Relaxed structures from a DFT study of a regular Si-O bond near the interface of SiO2 on the polar faces of GaN

They can include metastable forms and reference structures, such as a clean host or a free molecule. Learned potentials proposed many of the starting structures, and made any amorphous part.

A reaction's end (FGa79H7N75O73Si33), relaxed in r2SCAN:
268
Lattice="11.4786 0 0 -0.4415 11.4701 0 0.483 -0.349 25.1699" pbc="T T T"
N 2.279 8.849 0.427
N 8.435 7.203 0.504
N 4.568 11.11 0.591
N 9.355 4.182 0.687
N 6.226 4.88 0.737
N 3.201 5.733 0.701
N 0.094 6.48 0.699
N 5.388 8.008 0.674
N 1.859 0.458 0.836
N 0.984 3.466 0.834
N 10.682 9.559 0.813
N 7.693 10.351 0.83
N 10.287 1.189 0.896
N 7.17 1.923 0.886
N 4.083 2.721 0.956
Ga 10.228 7.731 1.244
Ga 4.049 9.344 1.208
Ga 3.69 0.88 1.337
Ga 11.097 4.737 1.347
Ga 7.99 5.431 1.262
Ga 1.856 7.058 1.253
Ga 7.172 8.546 1.319
Ga 1 10.086 1.309
Ga 6.731 0.111 1.376
Ga 8.948 2.431 1.426
Ga 2.736 3.995 1.422
Ga 4.973 6.2 1.364
Ga 0.537 1.702 1.49
Ga 5.853 3.183 1.516
Ga 9.426 10.886 1.479
N 8.027 5.486 3.248
N 1.868 7.033 3.235
N 10.219 7.763 3.23
N 4.062 9.306 3.206
N 6.72 0.112 3.334
N 3.648 0.88 3.316
N 11.115 4.714 3.304
N 4.956 6.246 3.304
N 7.158 8.527 3.27
N 0.99 10.058 3.269
N 0.551 1.669 3.408
N 8.917 2.429 3.377
N 5.837 3.182 3.428
N 2.736 3.969 3.353
N 9.384 10.835 3.401
Ga 3.186 5.757 3.94
Ga 0.089 6.511 3.892
Ga 8.474 7.25 3.926
Ga 5.382 8.038 3.916
Ga 2.32 8.802 3.915
Ga 10.707 9.528 3.929
Ga 4.512 11.069 3.947
Ga 1.881 0.366 3.951
Ga 10.253 1.159 4.007
Ga 7.156 1.891 4.004
Ga 4.052 2.67 3.99
Ga 0.971 3.467 3.983
Ga 9.344 4.23 3.952
Ga 6.283 4.985 3.976
Ga 7.602 10.306 3.962
N 1.86 0.359 5.902
N 10.244 1.143 5.949
N 7.135 1.897 5.94
N 4.043 2.675 5.937
N 0.968 3.448 5.912
N 9.338 4.226 5.901
N 6.269 4.981 5.924
N 3.198 5.738 5.887
N 0.094 6.502 5.865
N 8.469 7.256 5.889
N 5.391 8.03 5.889
N 2.323 8.802 5.875
N 10.704 9.533 5.88
N 7.596 10.305 5.916
N 4.511 11.069 5.909
Ga 3.62 0.875 6.541
Ga 0.553 1.657 6.535
Ga 8.902 2.434 6.526
Ga 11.115 4.709 6.521
Ga 1.876 7.012 6.491
Ga 10.234 7.766 6.521
Ga 0.978 10.049 6.537
Ga 9.376 10.8 6.529
Ga 6.715 0.108 6.565
Ga 5.816 3.195 6.561
Ga 2.721 3.969 6.558
Ga 8.02 5.487 6.583
Ga 4.95 6.251 6.569
Ga 7.154 8.527 6.562
Ga 4.08 9.295 6.564
N 1.9 7.008 8.421
N 6.718 0.11 8.522
N 3.603 0.875 8.484
N 0.554 1.649 8.477
N 8.884 2.43 8.451
N 5.797 3.198 8.51
N 2.691 3.975 8.502
N 11.109 4.683 8.464
N 7.998 5.48 8.545
N 4.955 6.246 8.535
N 10.223 7.759 8.478
N 7.164 8.53 8.528
N 4.094 9.294 8.545
N 0.97 10.034 8.503
N 9.391 10.782 8.482
Ga 10.229 1.148 8.999
Ga 0.127 6.485 8.984
Ga 1.846 0.357 9.142
Ga 7.13 1.921 9.126
Ga 4.008 2.683 9.104
Ga 9.339 4.194 9.123
Ga 2.303 8.761 9.107
Ga 4.495 11.12 9.143
Ga 0.945 3.423 9.176
Ga 6.234 4.954 9.238
Ga 3.183 5.737 9.181
Ga 8.472 7.251 9.194
Ga 5.429 8.001 9.199
Ga 10.7 9.507 9.167
Ga 7.629 10.318 9.165
N 0.198 6.481 10.849
N 10.192 1.155 10.876
N 3.943 2.698 10.997
N 1.819 0.324 11.092
N 7.107 1.932 11.061
N 9.328 4.185 11.064
N 3.195 5.738 11.112
N 2.346 8.763 11.074
N 7.693 10.348 11.113
N 4.467 11.144 11.138
N 0.878 3.386 11.202
N 6.197 4.935 11.243
N 8.473 7.241 11.174
N 5.458 8.031 11.225
N 10.737 9.437 11.244
Ga 4.106 9.324 11.461
Ga 8.894 2.389 11.648
Ga 11.083 4.797 11.594
Ga 6.741 0.157 11.71
Ga 0.415 1.521 11.676
Ga 5.706 3.099 11.74
Ga 10.313 7.54 11.657
Ga 1.049 10.007 11.74
Ga 9.496 10.887 11.657
Ga 3.588 0.997 11.797
Ga 2.691 3.956 11.819
Ga 7.991 5.421 11.787
Ga 1.857 6.964 11.77
Ga 4.897 6.24 11.942
Ga 7.248 8.602 11.893
O 10.639 6.024 13.047
O 11.01 0.33 13.159
O 5.123 2.197 13.26
H 2.674 3.981 13.343
H 1.606 7.049 13.278
F 2.735 0.987 13.448
O 8.994 2.016 13.423
O 6.672 -0.173 13.457
O 8.198 5.327 13.582
O 7.44 8.937 13.687
O 1.678 10.062 13.667
H 1.816 11.072 13.71
O 4.833 6.374 13.772
Si 9.884 0.952 14.234
Si 9.626 5.59 14.256
Si 7.138 10.369 14.4
O 8.573 11.129 14.714
Si 5.085 2.522 14.84
O 3.192 8.08 14.839
O 6.153 3.749 14.971
O 10.183 4.277 14.995
Si 2.537 9.515 15.042
Si 3.982 6.666 15.106
O 3.68 10.632 15.093
O 2.832 5.531 15.319
O 9.682 6.861 15.271
O 3.63 2.997 15.379
O 10.637 1.701 15.456
O 1.048 3.51 15.696
O 5.531 1.267 15.768
O 6.229 10.295 15.756
Si 10.956 3.223 15.943
Si 2.554 4.055 15.938
Si 4.888 11.157 16.047
O 7.453 5.905 16.095
Si 6.867 4.379 16.257
O 1.553 9.553 16.289
O 4.833 6.813 16.52
Si 8.609 7.01 16.46
O 8.274 8.59 16.665
O 7.985 3.34 16.772
O 10.561 9.952 16.896
O 5.717 4.508 17.4
O 10.44 3.369 17.493
O 2.674 4.193 17.525
Si 0.543 9.624 17.54
Si 9.076 9.719 17.524
O 4.391 10.866 17.556
O 8.171 11.046 17.736
Si 5.337 6.014 17.877
O 9.207 6.555 17.895
Si 8.918 3.259 18.1
O 0.559 8.196 18.318
O 1.025 10.817 18.538
O 6.673 6.53 18.697
O 8.675 1.888 18.906
Si 2.82 4.936 18.93
O 4.114 5.924 18.923
O 9.429 9.242 19.04
Si 4.983 -0.124 19.094
Si 8.102 0.388 19.066
O 8.452 4.446 19.116
Si 8.206 6.053 19.075
O 1.525 5.854 19.243
O 6.514 0.358 19.253
O 4.067 1.196 19.32
Si 1.038 7.346 19.623
O 3.017 3.723 19.96
O 4.12 10.074 20.038
Si 1.286 -0.074 20.055
O 1.69 1.484 20.227
Si 3.182 2.158 20.29
O 2.293 8.14 20.254
Si 9.519 10.144 20.393
O 8.249 11.134 20.398
O 8.641 6.704 20.478
O 10.794 11.13 20.476
O 11.281 7.159 20.674
Si 2.937 9.443 20.968
O 1.798 10.589 21.074
Si 9.826 7.404 21.33
O 9.579 8.997 21.513
O 3.956 2.223 21.701
O 5.344 0.043 22.324
O 3.265 8.967 22.493
Si 4.823 1.473 22.818
O 9.689 6.766 22.84
O 5.737 8.95 23.391
O 4.914 4.467 23.49
O 11.054 4.573 23.527
O 2.317 5.029 23.542
O 1.135 7.629 23.476
O 6.035 2.228 23.595
O 9.757 2.221 23.601
O 8.353 4.415 23.614
O 6.97 6.556 23.64
O 1.102 1.182 23.712
O 7.769 -0.253 23.789
O 4.266 6.903 23.782
O 8.314 8.631 23.809
Si 2.28 8.699 23.776
Ga 5.583 10.687 23.77
O 9.894 10.651 23.818
O 3.682 1.006 23.945
Ga 0.751 5.887 23.909
Si 8.523 7.046 23.934
O 1.597 10.184 23.865
Si 9.776 3.761 24.032
Ga 6.594 4.003 23.962
Ga 10.836 0.891 24.094
Si 3.765 5.374 24.073
Si 5.726 7.549 24.072
Si 2.285 0.264 24.245
Si 8.426 10.164 24.23
H 7.619 1.542 25.03
H 1.477 3.062 24.98
H 11.113 9.332 24.967
H 4.654 2.4 25.112

A reaction's end (FGa79H7N75O73Si33), relaxed in r2SCAN:
268
Lattice="11.4786 0 0 -0.4415 11.4701 0 0.483 -0.349 25.1699" pbc="T T T"
N 2.302 8.844 0.427
N 8.453 7.194 0.499
N 4.588 11.111 0.605
N 9.378 4.177 0.694
N 6.244 4.872 0.741
N 3.218 5.725 0.715
N 0.116 6.476 0.71
N 5.403 8.002 0.685
N 1.889 0.459 0.836
N 1.008 3.462 0.844
N 10.707 9.558 0.819
N 7.714 10.35 0.847
N 10.31 1.183 0.903
N 7.193 1.919 0.896
N 4.108 2.714 0.963
Ga 10.248 7.728 1.244
Ga 4.068 9.342 1.215
Ga 8.009 5.424 1.26
Ga 1.878 7.058 1.259
Ga 7.192 8.54 1.319
Ga 1.029 10.085 1.306
Ga 6.752 0.108 1.389
Ga 3.714 0.877 1.353
Ga 8.973 2.426 1.433
Ga 2.761 3.987 1.436
Ga 11.12 4.733 1.355
Ga 4.994 6.193 1.37
Ga 0.561 1.696 1.493
Ga 5.876 3.179 1.525
Ga 9.45 10.882 1.489
N 1.898 7.035 3.244
N 10.248 7.76 3.234
N 4.089 9.308 3.218
N 6.746 0.111 3.348
N 3.677 0.879 3.333
N 11.144 4.708 3.314
N 8.055 5.478 3.251
N 4.985 6.241 3.312
N 7.185 8.521 3.274
N 1.022 10.059 3.271
N 0.582 1.664 3.414
N 8.949 2.424 3.385
N 5.866 3.178 3.44
N 2.767 3.963 3.37
N 9.414 10.831 3.414
Ga 3.215 5.757 3.947
Ga 0.12 6.508 3.893
Ga 8.503 7.243 3.925
Ga 5.407 8.036 3.917
Ga 2.347 8.804 3.927
Ga 10.743 9.524 3.934
Ga 1.911 0.365 3.962
Ga 10.287 1.157 4.017
Ga 7.19 1.889 4.013
Ga 4.084 2.664 4.01
Ga 0.999 3.46 3.994
Ga 9.373 4.226 3.96
Ga 6.314 4.982 3.985
Ga 7.629 10.301 3.965
Ga 4.539 11.067 3.964
N 1.899 0.365 5.917
N 1.002 3.441 5.926
N 9.372 4.22 5.913
N 6.306 4.979 5.937
N 3.232 5.742 5.895
N 0.133 6.497 5.864
N 8.503 7.246 5.888
N 5.418 8.028 5.891
N 2.356 8.811 5.892
N 10.754 9.529 5.888
N 7.624 10.301 5.923
N 4.543 11.073 5.933
N 10.29 1.14 5.963
N 7.181 1.898 5.951
N 4.084 2.668 5.965
Ga 8.949 2.427 6.544
Ga 11.15 4.709 6.523
Ga 1.909 7.019 6.499
Ga 10.27 7.757 6.515
Ga 9.414 10.79 6.518
Ga 6.75 0.117 6.572
Ga 3.649 0.87 6.576
Ga 0.597 1.651 6.563
Ga 5.866 3.192 6.573
Ga 2.756 3.973 6.558
Ga 8.059 5.481 6.599
Ga 4.986 6.25 6.575
Ga 7.184 8.513 6.55
Ga 4.116 9.293 6.581
Ga 1.021 10.065 6.567
N 1.936 7.026 8.429
N 6.758 0.135 8.537
N 3.639 0.871 8.54
N 0.608 1.645 8.52
N 8.952 2.414 8.477
N 5.865 3.193 8.528
N 2.733 3.983 8.498
N 11.146 4.685 8.463
N 4.997 6.244 8.543
N 10.261 7.742 8.462
N 7.19 8.504 8.509
N 1.028 10.08 8.543
N 9.429 10.755 8.459
N 8.045 5.463 8.572
N 4.139 9.298 8.568
Ga 10.284 1.103 9.004
Ga 0.167 6.484 8.99
Ga 4.062 2.701 9.079
Ga 9.395 4.18 9.149
Ga 2.338 8.778 9.141
Ga 10.759 9.486 9.147
Ga 7.652 10.295 9.102
Ga 7.208 1.936 9.169
Ga 0.983 3.44 9.177
Ga 3.219 5.749 9.178
Ga 8.51 7.249 9.194
Ga 5.465 7.996 9.22
Ga 4.551 11.115 9.162
Ga 1.89 0.387 9.262
Ga 6.27 4.955 9.255
N 10.265 1.028 10.879
N 0.237 6.481 10.854
N 4.017 2.735 10.963
N 7.673 10.301 11.021
N 7.232 1.966 11.147
N 9.395 4.146 11.105
N 3.233 5.752 11.1
N 2.371 8.796 11.092
N 10.809 9.397 11.135
N 0.912 3.439 11.172
N 8.498 7.234 11.182
N 4.551 11.141 11.191
N 6.222 4.93 11.272
N 5.486 8.024 11.259
N 1.881 0.434 11.353
Ga 4.125 9.313 11.497
Ga 9.467 10.736 11.55
Ga 11.126 4.833 11.633
Ga 10.354 7.553 11.631
Ga 6.838 0.146 11.689
Ga 9.09 2.325 11.724
Ga 3.724 1.046 11.791
Ga 0.364 1.666 11.774
Ga 5.752 3.09 11.756
Ga 2.727 3.983 11.782
Ga 8.03 5.399 11.774
Ga 1.895 6.985 11.779
Ga 7.271 8.608 11.902
Ga 1.066 10.03 11.889
Ga 4.911 6.238 11.979
O 10.611 6.092 13.061
O 10.38 1.943 13.234
O 4.867 2.059 13.24
O 10.232 10.967 13.249
H 2.702 3.926 13.307
H 1.666 6.915 13.283
O 7.173 0.289 13.432
O 8.195 5.253 13.566
O 7.537 9.201 13.627
O 1.397 9.75 13.654
H 10.463 10.163 13.736
O 4.755 6.362 13.804
Si 9.569 5.7 14.267
Si 7.286 10.612 14.426
Si 10.344 0.83 14.569
Si 4.902 2.489 14.836
O 6.019 3.686 14.905
O 3.125 8.11 14.857
Si 2.347 9.525 14.929
O 3.529 10.664 14.931
O 9.09 -0.177 15.034
F 0.391 0.481 14.983
Si 3.856 6.69 15.112
O 10.138 4.528 15.173
O 9.459 7.04 15.18
O 3.441 2.978 15.323
O 2.717 5.525 15.312
O 6.124 10.396 15.556
O 10.151 1.963 15.747
O 5.35 1.26 15.767
O 0.892 3.519 15.781
Si 4.732 11.127 15.94
Si 2.408 4.063 15.95
O 7.272 5.954 15.992
Si 10.781 3.386 16.11
Si 6.724 4.411 16.184
O 1.512 9.59 16.3
Si 8.415 7.062 16.413
O 4.68 6.843 16.539
O 8.096 8.634 16.702
O 7.869 3.445 16.767
O 10.463 9.89 16.862
O 5.564 4.533 17.314
O 2.615 4.173 17.526
Si 0.463 9.61 17.506
Si 8.979 9.739 17.518
O 4.299 10.788 17.461
O 10.298 3.606 17.665
O 8.088 11.07 17.737
O 9.026 6.531 17.819
Si 5.195 6.021 17.862
Si 8.751 3.345 18.136
O 0.49 8.168 18.271
O 0.885 10.794 18.547
O 6.524 6.566 18.663
O 8.51 1.936 18.881
Si 2.718 4.903 18.942
O 4.01 5.891 18.947
Si 4.874 -0.163 18.995
Si 7.989 0.417 19.041
O 9.354 9.282 19.037
Si 8.051 6.093 19.051
O 6.397 0.327 19.189
O 3.956 1.163 19.212
O 8.219 4.486 19.171
O 1.414 5.815 19.238
Si 0.95 7.327 19.583
O 2.916 3.679 19.959
O 4.01 10.064 19.977
Si 1.19 -0.109 20.069
O 2.226 8.088 20.216
O 1.644 1.433 20.268
Si 3.132 2.111 20.253
O 8.532 6.775 20.425
Si 9.415 10.185 20.391
O 8.148 11.182 20.382
O 10.695 11.16 20.517
O 11.186 7.194 20.633
Si 2.859 9.399 20.923
O 1.689 10.508 21.066
Si 9.731 7.44 21.286
O 9.466 9.027 21.506
O 3.993 2.171 21.619
O 5.34 0.013 22.333
O 3.243 8.921 22.438
Si 4.836 1.463 22.783
O 9.632 6.767 22.786
O 5.713 8.947 23.412
O 4.915 4.451 23.504
O 11.048 4.598 23.529
O 1.128 7.637 23.495
O 6.054 2.221 23.553
O 9.779 2.221 23.609
O 8.361 4.411 23.629
O 2.322 5.02 23.559
O 6.96 6.546 23.647
O 1.113 1.174 23.722
O 7.783 -0.258 23.803
O 4.264 6.894 23.794
O 8.298 8.622 23.838
Si 2.299 8.69 23.758
O 9.907 10.637 23.833
Ga 5.596 10.689 23.782
O 3.688 1.048 23.925
Ga 0.763 5.89 23.917
Si 8.516 7.035 23.927
O 1.655 10.19 23.864
Si 9.789 3.761 24.038
Ga 6.602 3.987 23.957
Ga 10.85 0.881 24.097
Si 3.772 5.364 24.087
Si 5.724 7.544 24.084
Si 2.314 0.273 24.243
Si 8.438 10.156 24.245
H 7.644 1.536 25.04
H 1.506 3.061 24.99
H 11.133 9.331 24.973
H 4.666 2.386 25.117

A reaction's end (FGa79H7N75O73Si33), relaxed in r2SCAN:
268
Lattice="11.4786 0 0 -0.4415 11.4701 0 0.483 -0.349 25.1699" pbc="T T T"
N 2.29 8.853 0.427
N 8.448 7.21 0.504
N 4.579 11.118 0.597
N 9.366 4.188 0.694
N 6.237 4.886 0.74
N 3.21 5.737 0.709
N 0.104 6.485 0.708
N 5.4 8.014 0.679
N 1.874 0.466 0.838
N 0.995 3.472 0.842
N 10.695 9.568 0.817
N 7.705 10.357 0.833
N 10.298 1.194 0.901
N 7.182 1.928 0.892
N 4.096 2.727 0.962
Ga 10.24 7.74 1.25
Ga 4.059 9.35 1.211
Ga 3.703 0.887 1.347
Ga 8.001 5.439 1.265
Ga 1.866 7.065 1.26
Ga 7.185 8.552 1.323
Ga 1.014 10.094 1.311
Ga 6.743 0.116 1.383
Ga 8.96 2.436 1.434
Ga 2.748 4 1.432
Ga 11.107 4.743 1.357
Ga 4.984 6.206 1.369
Ga 0.549 1.707 1.496
Ga 5.865 3.19 1.522
Ga 9.438 10.892 1.487
N 1.88 7.044 3.242
N 10.231 7.774 3.236
N 4.074 9.316 3.211
N 6.733 0.12 3.341
N 3.66 0.889 3.325
N 11.127 4.722 3.313
N 8.04 5.495 3.253
N 4.969 6.255 3.309
N 7.171 8.536 3.274
N 1.002 10.069 3.272
N 0.564 1.677 3.415
N 8.93 2.437 3.385
N 5.849 3.19 3.434
N 2.748 3.977 3.363
N 9.396 10.844 3.409
Ga 3.198 5.768 3.945
Ga 0.1 6.521 3.899
Ga 8.487 7.26 3.934
Ga 5.394 8.049 3.919
Ga 2.331 8.813 3.921
Ga 10.72 9.538 3.938
Ga 1.893 0.375 3.96
Ga 10.267 1.168 4.019
Ga 7.169 1.899 4.011
Ga 4.064 2.678 3.999
Ga 0.981 3.474 3.993
Ga 9.356 4.239 3.961
Ga 6.296 4.994 3.981
Ga 7.615 10.315 3.97
Ga 4.524 11.078 3.956
N 1.873 0.372 5.912
N 7.149 1.908 5.948
N 4.055 2.685 5.948
N 0.978 3.457 5.923
N 9.35 4.237 5.911
N 6.283 4.992 5.928
N 3.21 5.752 5.891
N 0.104 6.513 5.87
N 8.482 7.268 5.897
N 5.404 8.044 5.892
N 2.332 8.818 5.881
N 10.72 9.546 5.889
N 7.611 10.316 5.925
N 4.523 11.082 5.918
N 10.261 1.155 5.962
Ga 8.917 2.444 6.536
Ga 11.127 4.722 6.53
Ga 1.885 7.027 6.495
Ga 10.247 7.78 6.533
Ga 9.391 10.811 6.544
Ga 6.729 0.119 6.573
Ga 3.63 0.885 6.555
Ga 0.57 1.665 6.556
Ga 5.831 3.207 6.565
Ga 2.731 3.983 6.56
Ga 8.033 5.5 6.591
Ga 4.964 6.265 6.569
Ga 7.166 8.539 6.57
Ga 4.091 9.306 6.57
Ga 0.991 10.066 6.556
N 1.907 7.026 8.42
N 6.731 0.123 8.532
N 3.615 0.887 8.504
N 0.576 1.657 8.505
N 8.898 2.441 8.463
N 5.812 3.213 8.516
N 2.701 3.992 8.504
N 11.12 4.697 8.475
N 4.972 6.264 8.532
N 10.237 7.778 8.488
N 7.176 8.544 8.537
N 4.105 9.307 8.547
N 0.985 10.06 8.521
N 9.408 10.797 8.495
N 8.011 5.494 8.555
Ga 10.245 1.161 9.016
Ga 0.14 6.503 8.996
Ga 7.143 1.933 9.133
Ga 4.019 2.704 9.094
Ga 9.351 4.206 9.132
Ga 2.31 8.777 9.125
Ga 4.51 11.125 9.146
Ga 1.865 0.365 9.193
Ga 0.956 3.439 9.187
Ga 6.244 4.972 9.241
Ga 3.197 5.761 9.168
Ga 8.486 7.268 9.202
Ga 5.437 8.019 9.208
Ga 10.722 9.524 9.197
Ga 7.646 10.33 9.172
N 10.211 1.172 10.894
N 0.207 6.502 10.862
N 3.95 2.728 10.992
N 7.113 1.942 11.073
N 9.337 4.194 11.073
N 3.217 5.764 11.087
N 2.346 8.775 11.068
N 7.705 10.361 11.12
N 4.479 11.154 11.148
N 1.859 0.347 11.18
N 0.888 3.407 11.215
N 8.484 7.254 11.184
N 5.463 8.05 11.232
N 10.759 9.463 11.245
N 6.201 4.946 11.254
Ga 4.091 9.331 11.484
Ga 11.091 4.821 11.601
Ga 6.756 0.16 11.713
Ga 0.427 1.54 11.708
Ga 8.905 2.399 11.666
Ga 5.71 3.107 11.725
Ga 10.328 7.575 11.662
Ga 9.512 10.894 11.67
Ga 3.615 1.02 11.764
Ga 2.697 4.005 11.792
Ga 8 5.434 11.785
Ga 1.878 6.986 11.776
Ga 7.251 8.614 11.894
Ga 1.071 10.012 11.887
Ga 4.9 6.262 11.951
O 10.631 6.027 13.057
O 10.957 0.308 13.178
O 5.046 2.127 13.238
H 2.717 4.098 13.314
H 1.688 6.934 13.29
O 8.957 2.005 13.441
O 6.663 -0.145 13.463
F 2.408 1.459 13.553
O 8.185 5.297 13.582
O 1.553 9.772 13.621
O 7.414 8.947 13.689
O 4.827 6.393 13.784
Si 9.842 0.931 14.251
H 2.78 2.064 14.296
Si 9.612 5.58 14.252
Si 7.095 10.368 14.411
Si 5.068 2.457 14.819
O 8.517 11.132 14.767
O 3.2 8.089 14.942
Si 2.424 9.513 14.935
O 6.053 3.728 14.977
O 10.166 4.266 14.996
O 3.582 10.663 14.984
Si 3.982 6.687 15.127
O 3.481 2.855 15.228
O 2.877 5.481 15.327
O 9.648 6.842 15.274
O 10.62 1.687 15.457
O 1.016 3.507 15.713
O 6.135 10.26 15.732
O 5.461 1.232 15.779
Si 10.914 3.205 15.948
Si 2.524 4.035 15.931
Si 4.773 11.098 15.997
O 7.417 5.865 16.083
Si 6.828 4.349 16.252
O 1.539 9.59 16.275
O 4.834 6.774 16.547
Si 8.569 6.977 16.456
O 7.948 3.296 16.735
O 8.219 8.552 16.659
O 10.519 9.912 16.868
O 5.698 4.461 17.41
O 10.392 3.337 17.494
O 2.756 4.085 17.503
Si 0.518 9.617 17.499
Si 9.041 9.682 17.5
O 4.269 10.823 17.507
O 8.13 11.006 17.705
Si 5.316 5.969 17.896
O 9.17 6.513 17.886
Si 8.863 3.212 18.082
O 0.542 8.189 18.291
O 0.955 10.815 18.52
O 6.647 6.487 18.715
O 8.602 1.84 18.878
Si 2.793 4.875 18.907
O 4.092 5.852 18.939
Si 4.903 -0.164 19.041
Si 8.035 0.333 19.029
O 9.388 9.207 19.017
O 8.402 4.399 19.096
O 1.488 5.809 19.126
Si 8.182 6.01 19.076
O 6.444 0.293 19.179
O 4.013 1.174 19.282
Si 1.019 7.301 19.566
O 2.917 3.673 19.957
O 4.045 10.055 20.011
Si 1.222 -0.127 20.051
O 2.297 8.041 20.221
O 1.669 1.412 20.283
Si 3.146 2.114 20.29
Si 9.464 10.113 20.367
O 8.172 11.078 20.367
O 8.637 6.648 20.476
O 10.716 11.127 20.456
O 11.272 7.114 20.635
Si 2.885 9.373 20.936
O 1.691 10.46 21.045
Si 9.824 7.371 21.309
O 9.561 8.962 21.484
O 3.976 2.21 21.668
O 5.34 0.036 22.33
O 3.248 8.924 22.46
Si 4.834 1.477 22.807
O 9.693 6.76 22.832
O 5.731 8.955 23.398
O 4.916 4.462 23.5
O 11.063 4.578 23.534
O 2.323 5.042 23.548
O 1.119 7.644 23.493
O 6.052 2.232 23.575
O 9.766 2.225 23.609
O 8.362 4.418 23.62
O 6.978 6.562 23.642
O 1.11 1.185 23.718
O 7.78 -0.25 23.791
O 4.278 6.903 23.79
O 8.323 8.635 23.807
Si 2.286 8.698 23.77
Ga 5.593 10.694 23.776
O 9.904 10.653 23.817
O 3.688 1.04 23.94
Ga 0.755 5.895 23.919
Si 8.534 7.05 23.931
O 1.641 10.199 23.858
Si 9.785 3.764 24.039
Ga 6.602 4.003 23.963
Ga 10.846 0.893 24.099
Si 3.772 5.377 24.082
Si 5.736 7.553 24.078
Si 2.303 0.278 24.248
Si 8.437 10.167 24.233
H 7.634 1.548 25.036
H 1.487 3.07 24.988
H 11.122 9.339 24.97
H 4.658 2.403 25.117
